Relaxed point defects in Ag2Al2TeSe3 (C2)

Each is one defect in a periodic cell, named by the atoms that it adds and removes. Nearby atoms may have rearranged, and its site needn't be the most stable one. Unless it was free, the lattice is the bulk crystal's, which may come from another functional.

Se in place of one Ag atom (Ag11Al12Se19Te6, charge +3), loosely relaxed in r2SCAN+rVV10:
48
Lattice="3.4372 -9.0194 5.4303 3.4372 9.0194 5.4303 -5.6992 0 10.8705" pbc="T T T"
Se 1.158 1.771 3.552
Te 3.362 -7.292 5.346
Se -0.397 0.564 5.315
Te 3.188 -1.266 5.396
Te 3.27 4.619 5.416
Ag 1.2 -3.122 6.009
Ag 1.306 2.709 6.013
Se -0.424 4.584 6.988
Se -0.571 -1.395 7.135
Al 3.846 -5.664 7.281
Al 3.968 0.126 7.488
Al 3.848 6.127 7.512
Se 1.971 -4.486 8.147
Se 2.089 1.457 8.223
Se 2.045 7.447 8.301
Al 0.125 -5.9 8.64
Al 0.102 6.154 8.758
Al 0.14 0.179 8.851
Se 4.535 4.542 9.177
Se -1.705 -4.509 9.338
Se 4.528 -1.377 9.283
Se -1.703 1.623 9.358
Ag 2.66 -2.984 10.229
Ag -3.654 0.086 10.192
Ag 2.703 3 10.306
Te 0.686 -7.368 10.935
Te 0.606 -1.303 10.909
Te 0.606 4.697 10.878
Ag -1.436 -3.024 11.525
Ag 4.97 -0.167 11.618
Ag -1.439 3.009 11.614
Se -3.427 -1.469 12.326
Se 2.99 1.503 12.439
Al 1.089 0.132 13.027
Al 1.026 6.057 13.035
Al 1.186 -5.814 13.099
Se -0.829 -4.628 13.529
Se -0.861 1.406 13.605
Se -0.843 7.344 13.734
Al -2.791 0.064 14.048
Al -2.78 -5.931 14.05
Al -2.873 6.115 14.14
Se 1.687 -1.43 14.745
Ag -0.4 -2.871 15.505
Ag -0.299 3.032 15.642
Ag 2.092 -0.222 17.037
Se 0.051 -4.316 17.707
Se 0.164 1.494 17.746

Se in place of one Ag atom (Ag11Al12Se19Te6, charge +1), loosely relaxed in r2SCAN+rVV10:
48
Lattice="3.4372 -9.0194 5.4303 3.4372 9.0194 5.4303 -5.6992 0 10.8705" pbc="T T T"
Se 1.201 1.827 3.781
Te 3.359 -7.327 5.385
Te 3.285 -1.276 5.397
Se -0.562 0.511 5.39
Ag 1.279 -3.084 6.032
Ag 1.488 3.022 6.257
Se -0.586 -1.443 7.113
Al 3.914 -5.796 7.387
Al 3.956 0.107 7.504
Al 3.888 6.141 7.49
Se 2.002 -4.551 8.112
Se 2.078 1.401 8.221
Se 2.045 7.423 8.221
Al 0.121 -5.904 8.61
Al 0.122 6.161 8.73
Al 0.11 0.179 8.799
Se 4.537 -1.445 9.235
Se 4.541 4.573 9.196
Se -1.674 -4.479 9.307
Se -1.749 1.589 9.311
Ag 2.614 -3.013 10.191
Ag -3.705 0.006 10.176
Ag 2.684 2.998 10.259
Te 0.585 4.675 10.84
Te 0.604 -7.295 10.932
Te 0.576 -1.301 10.874
Ag -1.48 -2.991 11.544
Ag 4.886 -0.201 11.546
Ag -1.455 2.971 11.574
Se 2.933 -4.401 12.428
Se -3.421 -1.404 12.399
Se 2.966 1.499 12.423
Al 1.079 0.119 12.987
Al 1.005 6.03 12.99
Al 1.144 -5.806 13.09
Se -0.865 -4.615 13.54
Se -0.86 1.391 13.584
Se -0.844 7.38 13.609
Al -2.792 -5.922 14.127
Al -2.834 0.131 14.125
Al -2.805 6.104 14.138
Se 1.694 -1.434 14.706
Ag -0.336 -2.936 15.534
Ag -0.191 2.95 15.597
Te -2.22 4.699 16.242
Ag 2.019 -0.136 16.958
Se 0.053 -4.368 17.743
Se 0.115 1.527 17.811

Se in place of one Ag atom (Ag11Al12Se19Te6, charge +2, atomic moments summing to 0.7 μB), loosely relaxed in r2SCAN+rVV10:
48
Lattice="3.4372 -9.0194 5.4303 3.4372 9.0194 5.4303 -5.6992 0 10.8705" pbc="T T T"
Se 1.178 1.782 3.588
Se -0.423 0.556 5.334
Te 3.348 -7.3 5.353
Te 3.203 -1.27 5.398
Te 3.289 4.644 5.413
Ag 1.211 -3.134 6.02
Ag 1.311 2.739 6.053
Se -0.437 4.591 6.999
Se -0.569 -1.402 7.133
Al 3.859 -5.69 7.293
Al 3.969 0.123 7.484
Al 3.862 6.13 7.519
Se 1.979 -4.505 8.15
Se 2.098 1.448 8.228
Se 2.053 7.452 8.285
Al 0.118 -5.901 8.629
Al 0.147 0.183 8.849
Al 0.122 6.157 8.757
Se 4.545 4.541 9.174
Se -1.705 -4.503 9.327
Se 4.534 -1.398 9.253
Se -1.704 1.612 9.345
Ag 2.652 -2.984 10.233
Ag -3.674 0.08 10.196
Ag 2.682 3.013 10.301
Te 0.669 -7.345 10.935
Te 0.598 -1.301 10.909
Te 0.598 4.701 10.878
Ag -1.443 -3.023 11.529
Ag 4.939 -0.19 11.592
Ag -1.444 3.002 11.608
Se -3.426 -1.459 12.343
Se 2.986 1.501 12.436
Al 1.093 0.134 13.017
Al 1.021 6.059 13.026
Al 1.184 -5.814 13.102
Se -0.831 -4.627 13.532
Se -0.855 1.403 13.605
Se -0.845 7.355 13.711
Al -2.775 -5.933 14.068
Al -2.787 0.069 14.064
Al -2.855 6.108 14.134
Se 1.698 -1.432 14.73
Ag -0.384 -2.875 15.502
Ag -0.3 3.032 15.636
Ag 2.075 -0.205 17.018
Se 0.049 -4.325 17.707
Se 0.154 1.507 17.752

Se in place of one Al atom (Ag12Al11Se19Te6, charge +1), relaxed in r2SCAN+rVV10:
48
Lattice="3.4372 -9.0194 5.4303 3.4372 9.0194 5.4303 -5.6992 0 10.8705" pbc="T T T"
Se 1.087 -4.417 3.834
Se 1.103 1.411 3.992
Ag -0.879 -0.147 4.769
Te 3.403 -7.324 5.459
Ag 1.326 -2.931 5.998
Ag 1.405 2.947 6.112
Se -0.543 -1.397 7.055
Al 3.947 6.129 7.502
Se 3.969 -5.757 7.61
Al 3.95 0.13 7.575
Se 1.794 -4.436 8.104
Se 2.016 7.397 8.112
Se 2.017 1.404 8.159
Al 0.085 6.137 8.735
Al -0.013 -5.881 8.76
Al 0.081 0.142 8.777
Se 4.547 -1.437 9.296
Se -1.723 1.628 9.296
Ag 2.593 -3.037 10.186
Ag -3.628 0.037 10.207
Ag 2.607 2.99 10.17
Te 0.624 -7.292 10.842
Te 0.565 -1.301 10.878
Te 0.612 4.758 10.876
Ag 4.781 -0.054 11.539
Ag -1.462 -3.051 11.56
Ag -1.309 2.922 11.568
Se -3.151 4.714 12.282
Se 2.931 -4.42 12.425
Se -3.374 -1.419 12.422
Se 2.9 1.617 12.418
Al 1.114 -5.877 12.963
Al 1.102 0.139 12.967
Al 1.085 6.157 13.014
Se -0.818 -4.607 13.59
Se -0.83 1.391 13.628
Se -0.814 7.488 13.611
Al -2.77 -5.83 14.18
Al -2.736 0.061 14.194
Al -2.725 6.177 14.172
Se 1.76 -1.362 14.711
Se 1.623 4.595 14.752
Ag -0.175 -2.931 15.516
Ag -0.246 2.933 15.691
Te -2.228 -1.313 16.33
Te -2.277 4.7 16.261
Ag 2.032 -0.002 16.971
Se 0.102 1.566 17.946

Se in place of one Al atom (Ag12Al11Se19Te6, charge +2, atomic moments summing to 0.7 μB), relaxed in r2SCAN+rVV10:
48
Lattice="3.4372 -9.0194 5.4303 3.4372 9.0194 5.4303 -5.6992 0 10.8705" pbc="T T T"
Se 1.135 1.403 4.028
Ag -0.862 -0.131 4.795
Ag 1.364 -2.914 5.988
Ag 1.432 2.969 6.114
Se -0.527 -1.426 7.048
Al 3.915 6.123 7.531
Se 3.934 -5.79 7.643
Al 3.963 0.151 7.605
Se 1.805 -4.442 8.084
Se 1.991 7.412 8.132
Se 2.015 1.417 8.158
Al -0.021 -5.89 8.75
Al 0.041 6.16 8.707
Al 0.093 0.134 8.768
Se 4.546 -1.436 9.319
Se -1.719 1.625 9.277
Se 4.492 4.591 9.295
Ag 2.585 -3.046 10.17
Ag -3.579 -0.016 10.197
Ag 2.568 2.967 10.202
Te 0.625 -7.288 10.836
Te 0.564 -1.31 10.865
Te 0.588 4.763 10.852
Ag -1.499 -3.015 11.533
Ag 4.859 -0.032 11.528
Ag -1.344 2.96 11.519
Se -3.157 4.693 12.323
Se 2.935 -4.419 12.405
Se -3.405 -1.422 12.434
Se 2.926 1.586 12.419
Al 1.11 -5.863 12.952
Al 1.095 0.137 12.951
Al 1.077 6.145 13.023
Se -0.829 -4.577 13.559
Se -0.823 1.427 13.592
Se -0.82 7.498 13.573
Al -2.771 -5.799 14.19
Al -2.702 0.072 14.156
Al -2.714 6.192 14.206
Se 1.679 -1.388 14.708
Se 1.617 4.579 14.751
Ag -0.229 -3.002 15.567
Ag -0.227 2.887 15.717
Te -2.228 -7.301 16.342
Te -2.223 -1.268 16.33
Te -2.238 4.695 16.272
Ag 2.032 -0.001 16.916
Se 0.133 1.559 17.985

Te in place of one Ag atom (Ag11Al12Se18Te7, charge +3), loosely relaxed in r2SCAN+rVV10:
48
Lattice="3.4372 -9.0194 5.4303 3.4372 9.0194 5.4303 -5.6992 0 10.8705" pbc="T T T"
Se 1.235 1.815 3.474
Te -0.219 0.286 5.164
Te 3.127 -1.247 5.365
Te 3.235 4.668 5.439
Ag 1.383 2.626 5.949
Ag 1.184 -3.165 6.032
Se -0.37 4.562 7.054
Al 3.823 -5.608 7.231
Se -0.585 -1.481 7.26
Al 3.945 0.115 7.493
Al 3.904 6.119 7.544
Se 1.967 -4.484 8.179
Se 2.028 1.437 8.189
Se 2.038 7.462 8.26
Al 0.113 -5.895 8.673
Al 0.073 6.155 8.824
Al 0.101 0.174 8.925
Se 4.518 4.515 9.189
Se 4.481 -1.381 9.29
Se -1.735 -4.531 9.376
Se -1.72 1.634 9.387
Ag -3.668 0.061 10.157
Ag 2.658 -3.052 10.3
Ag 2.642 2.945 10.267
Te 0.729 -7.355 10.917
Te 0.621 4.695 10.906
Te 0.648 -1.301 10.952
Ag -1.429 -2.988 11.503
Ag 4.975 -0.113 11.586
Ag -1.497 3.076 11.628
Se -3.425 -1.454 12.323
Se 3.006 1.528 12.449
Al 1.129 0.155 13.038
Al 1.209 -5.821 13.102
Al 0.977 6.014 13.086
Se -0.833 -4.637 13.477
Se -0.81 1.449 13.582
Se -0.872 7.358 13.704
Al -2.781 -5.929 14.04
Al -2.704 0.092 13.99
Al -2.887 6.15 14.153
Se 1.686 -1.395 14.783
Ag -0.411 -2.877 15.432
Ag -0.36 3.05 15.667
Te -2.309 -7.271 16.197
Ag 2.116 -0.121 17.049
Se 0.011 -4.233 17.689
Se 0.117 1.501 17.744

Te in place of one Ag atom (Ag11Al12Se18Te7, charge +1), loosely relaxed in r2SCAN+rVV10:
48
Lattice="3.4372 -9.0194 5.4303 3.4372 9.0194 5.4303 -5.6992 0 10.8705" pbc="T T T"
Se 1.012 1.649 3.697
Te -1.284 -0.574 5.116
Te 3.376 -1.215 5.374
Ag 1.388 2.944 5.928
Ag 1.387 -2.999 5.994
Se -0.439 4.577 7.087
Se -0.452 -1.599 7.434
Al 4.028 -5.773 7.459
Al 3.915 0.131 7.526
Al 3.997 6.15 7.458
Se 1.988 7.449 7.888
Se 2.044 -4.534 8.082
Se 1.994 1.468 8.065
Al 0.169 -5.855 8.692
Al 0.121 6.191 8.795
Al 0.154 0.255 8.929
Se 4.483 -1.44 9.24
Se 4.511 4.612 9.223
Se -1.73 -4.56 9.412
Se -1.755 1.592 9.391
Ag 2.636 -3.161 10.244
Ag -3.719 -0.048 10.219
Ag 2.674 2.865 10.18
Te 0.727 -1.262 10.935
Te 0.739 4.74 10.881
Te 0.556 -7.25 10.951
Ag 4.832 0.127 11.307
Ag -1.368 -2.943 11.485
Ag -1.364 3.1 11.564
Se -3.321 -1.408 12.428
Se 2.953 1.577 12.481
Al 1.188 -5.838 13.119
Al 1.108 0.152 13.063
Al 1.028 6.004 13.137
Se -0.813 -4.59 13.5
Se -0.85 1.429 13.541
Se -0.817 7.436 13.588
Al -2.763 -5.833 14.138
Al -2.834 0.227 14.133
Al -2.778 6.19 14.147
Se 1.703 -1.411 14.773
Ag -0.327 -2.962 15.524
Ag -0.306 2.899 15.632
Te -2.219 -7.215 16.239
Te -2.271 4.725 16.235
Ag 1.915 -0.015 16.994
Se 0.116 -4.3 17.771
Se 0.037 1.598 17.887

Te in place of one Ag atom (Ag11Al12Se18Te7, charge +2, atomic moments summing to 0.7 μB), loosely relaxed in r2SCAN+rVV10:
48
Lattice="3.4372 -9.0194 5.4303 3.4372 9.0194 5.4303 -5.6992 0 10.8705" pbc="T T T"
Se 1.317 1.883 3.554
Te 3.343 -7.299 5.337
Te -0.221 0.387 5.263
Te 3.105 -1.213 5.376
Te 3.303 4.68 5.408
Ag 1.221 -3.211 6.022
Ag 1.356 2.778 6.107
Se -0.449 4.58 7.039
Al 3.868 -5.679 7.26
Se -0.542 -1.5 7.264
Al 3.943 0.125 7.499
Al 3.872 6.149 7.5
Se 1.995 -4.525 8.166
Se 2.013 7.45 8.224
Se 2.078 1.436 8.27
Al 0.127 -5.906 8.668
Al 0.09 6.157 8.786
Al 0.132 0.171 8.92
Se 4.498 -1.426 9.233
Se 4.525 4.545 9.153
Se -1.718 -4.536 9.352
Se -1.723 1.609 9.364
Ag -3.696 0.059 10.173
Ag 2.642 -3.03 10.265
Ag 2.682 3.017 10.314
Te 0.695 -7.355 10.921
Te 0.605 4.704 10.891
Te 0.62 -1.313 10.956
Ag -1.454 -3.01 11.513
Ag 4.905 -0.173 11.527
Ag -1.488 3.052 11.604
Se -3.424 -1.436 12.339
Se 3.009 1.515 12.45
Al 1.135 0.14 13.03
Al 1.165 -5.837 13.094
Al 1.003 6.025 13.068
Se -0.854 -4.632 13.511
Se -0.802 1.429 13.566
Se -0.854 7.362 13.679
Al -2.733 0.121 14.001
Al -2.794 -5.935 14.056
Al -2.85 6.119 14.13
Se 1.673 -1.425 14.761
Ag -0.459 -2.844 15.455
Ag -0.322 3.007 15.642
Ag 2.09 -0.148 17.015
Se 0.02 -4.258 17.663
Se 0.121 1.495 17.755

Te in place of one Al atom (Ag12Al11Se18Te7, charge +3), relaxed in r2SCAN+rVV10:
48
Lattice="3.4372 -9.0194 5.4303 3.4372 9.0194 5.4303 -5.6992 0 10.8705" pbc="T T T"
Se 1.207 1.302 4.141
Ag -0.882 -0.173 4.82
Ag 1.317 -2.815 5.874
Ag 1.453 2.981 6.165
Se -0.54 -1.431 7.079
Al 3.9 6.124 7.544
Al 3.981 0.149 7.621
Te 3.913 -5.736 7.801
Se 1.612 -4.338 8.015
Se 1.985 7.437 8.119
Se 2.032 1.409 8.177
Al -0.114 -5.873 8.749
Al 0.039 6.179 8.684
Al 0.109 0.134 8.785
Se 4.54 -1.454 9.333
Se -1.703 1.635 9.265
Se 4.473 4.57 9.292
Ag 2.574 -3.075 10.119
Ag -3.536 -0.017 10.205
Ag 2.558 2.951 10.231
Te 0.654 -7.265 10.802
Te 0.607 4.779 10.833
Te 0.57 -1.327 10.865
Ag -1.501 -3.011 11.492
Ag 4.884 0.002 11.508
Ag -1.286 2.958 11.486
Se 2.946 -4.403 12.375
Se -3.408 -1.441 12.422
Se 2.923 1.564 12.434
Se -3.068 4.699 12.354
Al 1.125 -5.851 12.937
Al 1.093 0.115 12.948
Al 1.054 6.138 13.04
Se -0.83 -4.564 13.525
Se -0.804 7.55 13.55
Se -0.822 1.424 13.571
Al -2.646 0.017 14.136
Al -2.764 -5.792 14.18
Al -2.672 6.246 14.224
Se 1.65 -1.413 14.714
Se 1.497 4.547 14.767
Ag -0.219 -3.086 15.58
Ag -0.313 2.824 15.748
Te -2.186 -7.288 16.331
Te -2.178 -1.288 16.342
Te -2.248 4.709 16.273
Ag 2.065 0.023 16.863
Se 0.158 1.54 17.997

Te in place of one Al atom (Ag12Al11Se18Te7, charge +1), loosely relaxed in r2SCAN+rVV10:
48
Lattice="3.4372 -9.0194 5.4303 3.4372 9.0194 5.4303 -5.6992 0 10.8705" pbc="T T T"
Se 1.087 1.195 4.05
Ag -0.964 -0.315 4.82
Te 3.382 4.706 5.364
Te 3.451 -7.217 5.53
Ag 1.279 -2.773 5.809
Ag 1.387 2.906 6.029
Se -0.558 -1.41 7.133
Al 3.932 6.118 7.478
Al 3.958 0.122 7.594
Te 3.969 -5.625 7.886
Se 1.573 -4.312 7.986
Se 2.02 1.414 8.132
Se 2.006 7.409 8.051
Al 0.092 6.141 8.702
Al -0.093 -5.842 8.757
Al 0.09 0.17 8.802
Se 4.488 4.583 9.235
Se 4.532 -1.446 9.318
Se -1.723 1.65 9.3
Ag 2.563 -3.099 10.105
Ag 2.586 2.948 10.186
Ag -3.621 0.083 10.296
Te 0.69 -7.255 10.792
Te 0.601 -1.29 10.883
Te 0.651 4.799 10.866
Ag -1.433 -3.047 11.463
Ag 4.83 0.032 11.497
Ag -1.217 2.918 11.562
Se -3.055 4.75 12.277
Se 2.936 -4.419 12.394
Se -3.347 -1.474 12.423
Se 2.891 1.609 12.437
Al 1.124 -5.876 12.948
Al 1.103 0.129 12.988
Al 1.055 6.154 13.054
Se -0.821 -4.602 13.523
Se -0.848 1.367 13.627
Se -0.791 7.556 13.649
Al -2.759 -5.803 14.193
Al -2.697 -0.028 14.217
Al -2.695 6.235 14.162
Se 1.786 -1.355 14.731
Se 1.475 4.533 14.768
Ag -0.107 -3 15.45
Ag -0.365 2.825 15.779
Te -2.121 -1.363 16.356
Ag 2.127 0.037 16.969
Se 0.147 1.531 18.005

Te in place of one Al atom (Ag12Al11Se18Te7, charge +2, atomic moments summing to 0.7 μB), relaxed in r2SCAN+rVV10:
48
Lattice="3.4372 -9.0194 5.4303 3.4372 9.0194 5.4303 -5.6992 0 10.8705" pbc="T T T"
Se 1.122 1.238 4.075
Ag -0.933 -0.308 4.851
Te 3.404 4.714 5.384
Ag 1.269 -2.778 5.825
Ag 1.406 2.939 6.07
Se -0.541 -1.438 7.147
Al 3.92 6.12 7.507
Al 3.97 0.139 7.608
Te 3.94 -5.697 7.831
Se 1.605 -4.321 7.988
Se 2.027 1.421 8.141
Se 1.997 7.425 8.08
Al 0.063 6.166 8.69
Al -0.093 -5.857 8.751
Al 0.113 0.164 8.812
Se 4.53 -1.447 9.322
Se -1.71 1.642 9.285
Se 4.476 4.575 9.263
Ag 2.569 -3.097 10.111
Ag 2.556 2.954 10.2
Ag -3.573 0.025 10.262
Te 0.705 -7.257 10.79
Te 0.604 -1.298 10.885
Te 0.627 4.801 10.855
Ag -1.44 -3.03 11.461
Ag 4.851 0.019 11.498
Ag -1.257 2.952 11.519
Se -3.056 4.729 12.321
Se 2.938 -4.41 12.389
Se -3.361 -1.472 12.427
Se 2.906 1.593 12.432
Al 1.125 -5.863 12.944
Al 1.105 0.127 12.982
Al 1.045 6.139 13.071
Se -0.825 -4.583 13.522
Se -0.836 1.4 13.592
Se -0.799 7.561 13.601
Al -2.761 -5.795 14.179
Al -2.668 -0.002 14.17
Al -2.684 6.247 14.2
Se 1.719 -1.381 14.735
Se 1.487 4.523 14.776
Ag -0.169 -3.038 15.518
Ag -0.363 2.822 15.763
Te -2.161 -1.32 16.349
Te -2.217 -7.265 16.352
Ag 2.114 0.053 16.916
Se 0.156 1.535 17.995

Ag in place of one Se atom (Ag13Al12Se17Te6, charge +1), relaxed in r2SCAN+rVV10:
48
Lattice="3.4372 -9.0194 5.4303 3.4372 9.0194 5.4303 -5.6992 0 10.8705" pbc="T T T"
Se 1.103 -4.448 3.842
Ag 0.916 1.642 4.238
Ag -1.002 -0.389 4.885
Ag 1.493 -3.079 6.084
Ag 1.438 3.303 6.564
Se -0.453 -1.546 7.115
Al 4.011 0.11 7.49
Al 3.957 6.107 7.519
Al 4.03 -5.946 7.566
Se 2.073 -4.644 8.121
Se 2.012 1.329 8.077
Se 2.023 7.434 8.077
Al 0.108 -5.879 8.702
Al 0.059 0.118 8.774
Al 0.051 6.235 8.78
Se -1.732 -4.48 9.33
Se 4.566 -1.379 9.28
Se -1.726 1.613 9.283
Ag 2.579 -2.956 10.052
Ag -3.643 -0.067 10.123
Ag 2.594 2.937 10.092
Te 0.851 -7.253 10.808
Te 0.612 4.724 10.82
Te 0.574 -1.275 10.891
Ag -1.471 -3.007 11.527
Ag 4.828 0.058 11.518
Ag -1.465 3.058 11.525
Se 2.81 -4.241 12.422
Se -3.405 -1.396 12.43
Se 2.877 1.617 12.41
Al 1.132 -5.85 13
Al 1.06 0.162 13.001
Al 1.095 6.058 13.004
Se -0.844 -4.615 13.535
Se -0.913 1.435 13.53
Se -0.819 7.387 13.539
Al -2.887 0.213 14.136
Al -2.754 -5.895 14.194
Al -2.782 6.158 14.154
Se 1.685 -1.318 14.79
Ag -0.244 -3.009 15.54
Ag -0.22 2.89 15.598
Te -2.287 -1.251 16.228
Te -2.242 4.677 16.242
Te -2.2 -7.332 16.3
Ag 2.197 0.108 16.986
Se 0.028 -4.373 17.832
Se 0.136 1.578 17.865

Ag in place of one Se atom (Ag13Al12Se17Te6, charge +3), loosely relaxed in r2SCAN+rVV10:
48
Lattice="3.4372 -9.0194 5.4303 3.4372 9.0194 5.4303 -5.6992 0 10.8705" pbc="T T T"
Al 1.144 2.859 1.99
Se 1.138 1.608 3.954
Ag -0.718 -0.242 4.855
Te 3.291 -7.314 5.508
Ag 1.163 -2.717 5.712
Ag 1.485 3.02 6.207
Ag 1.457 -5.431 6.538
Se -0.515 -1.46 7.147
Al 3.964 0.165 7.525
Al 3.924 6.184 7.53
Se 2.029 1.403 8.187
Se 2.004 7.415 8.203
Al 0.075 0.185 8.818
Al 0.052 6.154 8.768
Se 4.547 -1.46 9.198
Se 4.53 4.549 9.228
Se -1.789 1.615 9.3
Se -1.784 -4.304 9.38
Ag -3.591 -0.103 10.197
Ag 2.552 2.988 10.201
Ag 2.735 -2.759 10.454
Te 0.853 -7.256 10.804
Te 0.468 -1.347 10.87
Te 0.555 4.714 10.872
Ag 4.815 -0.314 11.493
Ag -1.465 2.98 11.551
Ag -1.616 -2.964 11.696
Se 2.951 -4.41 12.447
Se 2.905 1.509 12.416
Se -3.452 -1.301 12.489
Al 1.119 -5.839 12.992
Al 0.993 0.057 12.961
Al 1.014 6.152 12.964
Se -0.854 7.503 13.543
Se -0.826 -4.608 13.572
Se -0.838 1.443 13.595
Al -2.721 -5.889 14.147
Al -2.701 6.153 14.207
Al -2.73 0.146 14.266
Al 2.893 2.809 14.377
Se 1.745 -1.327 14.755
Ag -0.177 -2.933 15.448
Ag -0.201 2.975 15.647
Te -2.206 -1.322 16.318
Te -2.216 4.724 16.306
Ag 2.177 0.123 16.919
Se 0.109 -4.278 17.774
Se 0.133 1.572 17.878

Ag in place of one Se atom (Ag13Al12Se17Te6, charge -1), loosely relaxed in r2SCAN+rVV10:
48
Lattice="3.4372 -9.0194 5.4303 3.4372 9.0194 5.4303 -5.6992 0 10.8705" pbc="T T T"
Se 1.135 -4.344 3.827
Se 1.218 1.512 3.819
Ag -0.909 0.151 4.758
Te 3.341 4.814 5.396
Te 3.184 -1.464 5.549
Te 3.449 -6.977 5.646
Ag 1.353 2.836 6.12
Ag 0.21 -3.904 6.374
Se -0.572 -1.317 6.977
Al 3.932 0.104 7.499
Al 3.925 6.197 7.537
Al 4.219 -5.535 7.862
Se 2.009 7.51 8.14
Se 2.016 1.408 8.178
Ag 2.009 -4.371 8.255
Al -0.216 -5.543 8.411
Al 0.082 0.101 8.799
Al 0.092 6.199 8.756
Se 4.574 -1.33 9.307
Se -1.76 1.589 9.253
Ag 3.95 -3.966 9.989
Ag 2.702 2.907 10.215
Ag -3.827 0.164 10.319
Te 0.592 -6.974 10.637
Te 0.818 -1.481 10.739
Te 0.705 4.826 10.888
Ag -1.349 -3.021 11.446
Ag 4.957 0.139 11.503
Ag -1.181 2.87 11.481
Se -3.341 -1.455 12.378
Se -2.994 4.646 12.383
Se 2.891 -4.352 12.478
Se 2.825 1.499 12.463
Al 1.087 -5.855 12.936
Al 1.071 -0.043 12.907
Al 1.014 6.302 13.056
Se -0.841 -4.574 13.572
Se -0.844 1.245 13.558
Se -0.849 7.693 13.572
Al -2.708 6.296 14.097
Al -2.763 -5.849 14.226
Al -2.748 -0.045 14.236
Se 1.284 4.625 14.747
Se 1.659 -1.442 14.774
Ag -0.355 -2.99 15.678
Ag -0.504 2.815 15.656
Ag 2.143 0.19 16.824
Se 0.077 1.591 17.913

Ag in place of one Se atom (Ag13Al12Se17Te6, charge -3), loosely relaxed in r2SCAN+rVV10:
48
Lattice="3.4372 -9.0194 5.4303 3.4372 9.0194 5.4303 -5.6992 0 10.8705" pbc="T T T"
Se 1.159 -4.496 3.811
Se 1.125 1.422 3.92
Ag -0.994 0.011 4.654
Te 3.297 -1.539 5.503
Ag 1.332 2.975 6.059
Ag 1.699 -5.869 6.723
Se -0.672 -1.247 6.982
Ag 1.396 -3.015 7.065
Al 3.927 0.061 7.478
Al 3.911 6.062 7.543
Se 1.972 7.412 8.038
Se 2.025 1.399 8.14
Al 3.56 -5.418 8.447
Al 0.823 -4.789 8.827
Al 0.06 0.149 8.791
Al 0.095 6.123 8.807
Se -1.729 -4.417 9.245
Se 4.557 -1.343 9.324
Se -1.719 1.65 9.373
Ag 2.672 -3.257 9.669
Ag -3.609 -0.186 10.059
Ag 2.848 2.706 10.364
Te 0.695 -6.935 10.636
Te 0.66 -1.376 10.822
Te 0.753 4.67 10.872
Ag -1.475 -3.022 11.449
Ag 4.704 0.383 11.408
Ag -1.438 3.15 11.679
Se -3.413 -1.483 12.418
Se 2.911 -4.353 12.473
Se 2.77 1.538 12.725
Al 1.154 -5.893 12.959
Al 1.055 0.002 12.958
Al 1.084 6.156 13.012
Se -0.904 7.453 13.377
Se -0.844 -4.648 13.495
Se -0.914 1.247 13.581
Al -2.766 -6.006 14.05
Al -2.812 6.179 14.105
Al -2.825 -0.034 14.255
Se 1.629 -1.518 14.785
Ag -0.283 3.013 15.45
Ag -0.263 -3.218 15.669
Te -2.077 -7.318 16.135
Te -2.297 4.738 16.233
Ag 2.195 0.216 16.724
Se 0.034 1.521 17.683
Se -0.086 -4.489 18

Ag in place of one Se atom (Ag13Al12Se17Te6, charge -2, atomic moments summing to 0.5 μB), relaxed in r2SCAN+rVV10:
48
Lattice="3.4372 -9.0194 5.4303 3.4372 9.0194 5.4303 -5.6992 0 10.8705" pbc="T T T"
Se 1.158 -4.487 3.824
Se 1.072 1.54 3.9
Ag -0.953 -0.019 4.673
Te 3.238 -1.475 5.494
Ag 1.368 3.03 6.076
Ag 1.696 -5.863 6.684
Ag 1.369 -3.147 6.975
Se -0.593 -1.312 6.983
Al 3.918 0.075 7.494
Al 3.901 6.069 7.549
Se 1.966 7.416 8.041
Se 2.02 1.421 8.134
Al 3.638 -5.318 8.351
Al 0.745 -4.9 8.838
Al 0.079 0.147 8.777
Al 0.096 6.122 8.819
Se -1.706 -4.381 9.29
Se 4.518 -1.37 9.324
Se -1.727 1.615 9.36
Ag 2.648 -3.354 9.712
Ag -3.603 -0.202 10.099
Ag 2.823 2.735 10.333
Te 0.7 -6.981 10.657
Te 0.69 -1.424 10.781
Te 0.73 4.667 10.889
Ag 4.708 0.363 11.403
Ag -1.486 -2.98 11.521
Ag -1.435 3.106 11.667
Se 2.913 -4.362 12.486
Se -3.433 -1.45 12.451
Se 2.761 1.556 12.683
Al 1.088 -0.034 12.939
Al 1.154 -5.896 12.97
Al 1.093 6.157 13.014
Se -0.885 7.475 13.395
Se -0.842 -4.656 13.513
Se -0.897 1.228 13.544
Al -2.767 -6 14.077
Al -2.795 6.203 14.129
Al -2.864 0.052 14.243
Se 1.624 -1.523 14.779
Ag -0.234 2.961 15.437
Ag -0.345 -3.141 15.649
Te -2.069 -7.302 16.189
Te -2.235 4.73 16.226
Ag 2.159 0.193 16.727
Se 0.036 1.524 17.713
Se -0.057 -4.442 17.97

Ag in place of one Te atom (Ag13Al12Se18Te5, charge -1), relaxed in r2SCAN+rVV10:
48
Lattice="3.4372 -9.0194 5.4303 3.4372 9.0194 5.4303 -5.6992 0 10.8705" pbc="T T T"
Se 1.345 -4.567 3.81
Se 1.247 1.653 4.18
Ag -0.763 0.023 4.729
Ag 3.432 -7.376 5.431
Te 3.414 -1.447 5.439
Te 3.41 4.758 5.445
Ag 1.365 -3.218 6.151
Ag 1.446 3.1 6.43
Se -0.536 -1.433 6.983
Ag 1.937 -8.279 7.409
Al 3.981 0.068 7.492
Al 4.057 6.083 7.601
Al 3.67 -6.237 7.686
Se 2.039 1.311 8.227
Se 1.985 -4.579 8.33
Se 2.046 7.262 8.256
Al 0.032 0.121 8.742
Al -0.004 -5.803 8.817
Al 0.037 6.107 8.799
Se -1.759 1.667 9.248
Se -1.766 -4.293 9.378
Se 4.762 -1.167 9.398
Ag 2.764 -2.725 10.06
Ag 2.75 3.043 10.139
Te 0.552 -7.322 10.868
Te 0.55 -1.29 10.87
Te 0.564 4.595 10.867
Ag -1.61 3.026 11.597
Ag -1.678 -2.726 11.658
Se -3.653 -1.151 12.341
Se 2.89 -4.286 12.357
Se 2.887 1.656 12.488
Al 1.128 -5.794 12.915
Al 1.09 6.104 12.938
Al 1.093 0.115 12.998
Se -0.86 -4.565 13.399
Se -0.909 1.311 13.523
Se -0.915 7.256 13.501
Al -2.537 -6.228 14.053
Al -2.928 6.078 14.151
Ag -0.805 -8.263 14.291
Al -2.853 0.067 14.254
Se 1.651 -1.445 14.754
Ag -0.331 3.106 15.329
Ag -0.254 -3.241 15.605
Ag 1.879 -0.007 17.007
Se -0.115 1.648 17.565
Se -0.199 -4.573 17.939
